Relaxed crystal structures

Ba8Sb5I (I-4), relaxed in r2SCAN+rVV10:
{"group": "I-4", "cell": {"a": 10.489, "c": 10.463}, "sites": [["Ba", "8g", 0.0726, 0.3154, 0.9358], ["Ba", "8g", 0.0773, 0.1664, 0.3037], ["Sb", "2a", 0, 0, 0], ["Sb", "8g", 0.1306, 0.2478, 0.6208], ["I", "2c", 0, 0.5, 0.25]]}

Zn2Sb3I (C2/c), relaxed in r2SCAN+rVV10:
{"group": "C2/c", "cell": {"a": 8.42, "b": 10.028, "c": 8.432, "beta": 100.25}, "sites": [["Zn", "8f", 0.7692, 0.1389, 0.7198], ["Sb", "4e", 0, 0.2395, 0.25], ["Sb", "8f", 0.8499, 0.0467, 0.0262], ["I", "4e", 0, 0.6656, 0.25]]}

BaAl2Sb2 (P63/mmc), relaxed in r2SCAN+rVV10:
{"group": "P6_3/mmc", "cell": {"a": 4.41, "c": 18.719}, "sites": [["Ba", "2a", 0, 0, 0], ["Al", "4f", "2/3", "1/3", 0.1813], ["Sb", "4f", "1/3", "2/3", 0.1264]]}

Zn4Sb5I (I-4), relaxed in r2SCAN+rVV10:
{"group": "I-4", "cell": {"a": 9.806, "c": 6.237}, "sites": [["Sb", "2a", 0, 0, 0], ["Sb", "8g", 0.1041, 0.2136, 0.2541], ["Zn", "8g", 0.2182, 0.3953, 0.0082], ["I", "2d", 0, 0.5, 0.75]]}

Li4BaSb2 (R-3m), relaxed in r2SCAN+rVV10:
{"group": "R-3m", "cell": {"a": 4.76, "c": 26.278}, "sites": [["Ba", "3a", 0, 0, 0], ["Sb", "6c", 0, 0, 0.2444], ["Li", "6c", 0, 0, 0.4337], ["Li", "6c", 0, 0, 0.1372]]}

Be4Sb5I (I-4), relaxed in r2SCAN+rVV10:
{"group": "I-4", "cell": {"a": 9.246, "c": 5.865}, "sites": [["Sb", "2a", 0, 0, 0], ["Sb", "8g", 0.1123, 0.221, 0.2754], ["Be", "8g", 0.2085, 0.3972, 0.0102], ["I", "2d", 0, 0.5, 0.75]]}

BaBe2Sb2 (P-3m1), relaxed in r2SCAN+rVV10:
{"group": "P-3m1", "cell": {"a": 4.291, "c": 7.892}, "sites": [["Ba", "1a", 0, 0, 0], ["Be", "2d", "1/3", "2/3", 0.6259], ["Sb", "2d", "1/3", "2/3", 0.2996]]}

Mg2Sb3I (C2/c), relaxed in r2SCAN+rVV10:
{"group": "C2/c", "cell": {"a": 8.916, "b": 10.273, "c": 8.86, "beta": 101.7}, "sites": [["Mg", "8f", 0.7799, 0.1516, 0.7267], ["Sb", "4e", 0, 0.2299, 0.25], ["Sb", "8f", 0.8593, 0.0451, 0.0297], ["I", "4e", 0, 0.648, 0.25]]}
